Relaxed structures: Pbcn FeAl3Si2(100) on Pm-3m RuAl(100)

1 cell of FeAl3Si2(100) on 6 of RuAl(100), with [010] along [010]; the film is strained by −0.9% and −4.8% in the plane and +1.4% along its normal. The learned potential PET-MAD placed the film on the substrate, for up to three pairs of terminations. DFT then relaxed up to 6 Å on each side of the interface, with the rest of the substrate held and the rest of the film rigid, and the same atoms of each slab alone.

The interface (48 Al, 8 Fe, 24 Ru and 16 Si atoms), relaxed in r2SCAN+rVV10:
96
Lattice="5.9573 0 0 0 8.9359 0 0 0 38.4" pbc="T T F"
Al 1.49 1.49 7.679
Al 4.469 1.49 7.679
Al 1.49 4.469 7.679
Al 4.469 4.469 7.679
Al 1.49 7.448 7.679
Al 4.469 7.448 7.679
Ru 0.001 2.977 8.945
Ru 2.979 2.977 8.945
Ru 0.001 5.956 8.945
Ru 2.979 5.956 8.945
Ru 0.001 8.934 8.945
Ru 2.979 8.934 8.945
Al 1.49 1.489 10.502
Al 4.469 1.489 10.502
Al 1.49 4.468 10.502
Al 4.469 4.468 10.502
Al 1.49 7.446 10.502
Al 4.469 7.446 10.502
Ru 0 0 11.952
Ru 2.979 0 11.952
Ru 0 2.978 11.952
Ru 2.979 2.978 11.952
Ru 0 5.957 11.952
Ru 2.979 5.957 11.952
Al 1.49 1.486 13.445
Al 4.466 1.49 13.445
Al 4.469 4.465 13.45
Al 1.488 7.466 13.445
Al 4.469 7.468 13.444
Al 1.487 4.471 13.45
Ru 0.003 2.974 14.942
Ru 2.971 2.968 14.934
Ru 2.984 5.988 14.912
Ru 5.951 5.982 14.923
Ru 2.979 0.017 14.968
Ru 5.955 0.019 14.963
Al 4.454 1.506 16.425
Al 1.536 4.477 16.369
Al 4.418 4.468 16.363
Al 1.508 7.488 16.396
Al 4.453 7.49 16.436
Al 1.494 1.5 16.458
Ru 0.021 5.924 17.844
Ru 5.918 3.087 17.921
Ru 2.974 6.008 17.89
Ru 5.949 0.002 18.012
Ru 2.977 2.998 17.976
Ru 2.979 0.059 18.14
Si 1.439 7.314 19.132
Si 4.568 1.598 19.168
Al 1.29 1.606 19.266
Al 4.623 7.312 19.3
Al 1.559 4.536 19.385
Al 4.386 4.554 19.366
Fe 3.004 2.067 20.735
Fe 2.945 6.351 20.748
Al 2.881 8.707 20.709
Al 0.919 2.957 21.656
Al 3.272 4.172 21.901
Si 1.128 5.429 21.874
Si 4.507 1.921 22.236
Si 4.606 6.302 22.206
Si 2.117 1.09 22.773
Al 2.304 7.399 22.904
Al 5.366 4.138 23.578
Al 0.071 8.573 23.603
Fe 0.093 1.87 23.757
Fe 0.24 6.346 23.776
Al 2.271 5.191 24.498
Al 3.848 0.847 24.577
Si 4.124 7.143 24.685
Si 1.958 2.765 24.808
Si 5.058 2.688 25.764
Si 1.205 7.153 25.762
Al 0.903 0.823 25.959
Al 5.358 5.293 25.961
Fe 2.994 1.855 26.735
Fe 3.268 6.323 26.738
Al 3.119 4.08 26.83
Al 3.143 8.548 26.824
Si 5.012 1.077 27.737
Al 0.832 2.996 27.674
Si 1.248 5.541 27.745
Al 5.431 7.466 27.674
Si 2 1.01 28.725
Si 4.262 5.478 28.73
Al 3.821 2.891 29.117
Al 2.443 7.358 29.104
Fe 5.938 1.776 29.666
Fe 0.325 6.246 29.672
Al 0.04 4.007 30.227
Al 0.282 8.479 30.228
Al 3.892 0.664 30.61
Al 2.373 5.153 30.618
Si 1.947 2.265 30.838
Si 4.315 6.756 30.832

The strained slab of Pbcn FeAl3Si2(100) alone (24 Al, 8 Fe and 16 Si atoms), relaxed in r2SCAN+rVV10:
48
Lattice="5.9573 0 0 0 8.9359 0 0 0 25.6" pbc="T T F"
Si 4.894 2.388 7.14
Si 1.35 6.859 7.141
Al 0.906 0.825 7.338
Al 5.337 5.298 7.335
Al 2.976 4.169 7.77
Al 3.27 8.637 7.769
Fe 2.925 1.934 8.331
Fe 3.318 6.402 8.331
Al 0.803 3.054 8.863
Al 5.44 7.522 8.866
Si 4.946 1.155 9.263
Si 1.297 5.623 9.262
Si 1.989 1.241 10.25
Al 3.788 3.14 10.339
Si 4.253 5.709 10.251
Al 2.455 7.608 10.339
Al 0.142 4.218 11.196
Al 0.144 8.686 11.197
Fe 5.924 1.989 11.289
Fe 0.318 6.457 11.289
Al 3.832 0.919 12.076
Al 2.412 5.385 12.077
Si 2.033 2.785 12.256
Si 4.209 7.253 12.256
Si 5.048 2.789 13.311
Si 1.195 7.254 13.309
Al 0.894 0.924 13.507
Al 5.348 5.394 13.509
Fe 2.984 1.956 14.283
Fe 3.259 6.424 14.286
Al 3.109 4.181 14.378
Al 3.133 8.649 14.372
Al 0.822 3.097 15.221
Al 5.421 7.567 15.222
Si 5.003 1.178 15.285
Si 1.238 5.642 15.292
Si 1.991 1.111 16.272
Si 4.253 5.579 16.278
Al 3.812 2.991 16.665
Al 2.434 7.458 16.652
Fe 5.928 1.877 17.214
Fe 0.315 6.347 17.22
Al 0.03 4.108 17.775
Al 0.273 8.58 17.775
Al 3.882 0.765 18.157
Al 2.363 5.254 18.166
Si 1.938 2.366 18.386
Si 4.305 6.857 18.38
